Relaxed structures: In0.4375Ga0.5625As/Al0.5Ga0.5As0.625Sb0.375 on GaAs(001)

Each layer is strained to the substrate's lattice, and an alloy is one quasirandom cell.

A superlattice of the two layers (Al14As39Ga24In10Sb9), relaxed in r2SCAN:
96
Lattice="7.9917 0 0 0 7.9917 0 0 0 36.0863" pbc="T T T"
Ga 4.01 4.016 0.69
Ga 3.985 7.973 0.762
In 7.948 4.015 0.858
In 7.987 7.98 0.893
As 2.13 4.079 2.241
As 5.831 3.995 2.33
As 2.12 7.908 2.327
As 5.86 0.007 2.361
In 2.055 2.028 3.82
Ga 5.901 2.017 3.779
Ga 2.066 5.964 3.771
Ga 5.919 5.983 3.761
As 7.983 5.912 5.099
As 7.862 2.095 5.223
As 3.999 5.989 5.273
As 4.1 1.996 5.402
Ga 4.02 4.032 6.736
Ga 7.938 4.043 6.689
Ga 4.033 7.95 6.741
In 7.95 7.961 6.714
As 1.987 4.002 8.068
As 2.099 0.004 8.173
As 5.975 4.102 8.19
As 5.887 7.892 8.294
In 2.076 2.033 9.771
In 5.934 2.031 9.773
In 2.061 5.968 9.768
Ga 5.932 5.967 9.763
As 7.884 5.982 11.166
As 0.008 2.006 11.293
As 4.108 5.965 11.403
As 4.009 2.019 11.533
In 7.939 7.947 12.835
Ga 4.041 4.032 12.924
In 7.956 4.038 12.863
Ga 4.052 7.95 12.874
As 2.082 7.869 14.286
As 2.078 4.109 14.354
As 5.925 3.998 14.482
As 5.917 7.988 14.467
In 2.011 1.965 15.806
Ga 2.027 6.02 15.848
Ga 5.964 1.998 15.895
Ga 5.977 5.993 15.897
As 0.026 6.016 17.287
As 3.982 6.016 17.315
As 4.055 1.975 17.39
As 7.921 1.977 17.366
Al 0.096 4.014 18.709
Ga 3.943 4.015 18.709
Al 4.02 7.972 18.789
Al 7.972 7.974 18.796
As 2.015 -0.001 20.179
As 2.025 3.994 20.215
Sb 5.994 4.009 20.263
As 5.978 7.964 20.257
Al 2.076 1.973 21.631
Al 2.077 6.016 21.625
Al 5.9 1.888 21.765
Ga 5.917 6.073 21.802
As 3.947 1.958 23.205
As 3.941 6.032 23.206
Sb 0.035 1.955 23.263
Sb 0.048 6.042 23.273
Ga 3.933 3.999 24.585
Ga 3.973 7.988 24.703
Ga 0.111 3.997 24.827
Al 0.007 0.005 24.972
As 2.073 0 26.245
As 2.096 3.997 26.22
Sb 5.942 3.996 26.232
As 5.912 0.001 26.257
Al 2.107 1.99 27.645
Ga 2.095 6.001 27.657
Ga 5.88 1.918 27.774
Ga 5.884 6.075 27.77
Sb 0.033 1.96 29.248
As 3.942 1.961 29.226
As 3.95 6.029 29.224
Sb 0.032 6.026 29.255
Ga 3.943 3.996 30.58
Al 3.965 0 30.696
Al 0.133 3.99 30.864
Al 0.022 0.003 30.974
As 5.889 0.007 32.225
As 2.139 3.993 32.246
Sb 5.916 3.98 32.242
As 2.103 0.005 32.278
Al 2.176 2.002 33.703
Al 2.173 5.992 33.686
Ga 5.826 6.085 33.742
Al 5.811 1.881 33.787
Sb 0.016 1.985 35.136
Sb 0.003 6.013 35.103
As 3.987 6.022 35.34
As 3.97 1.971 35.384
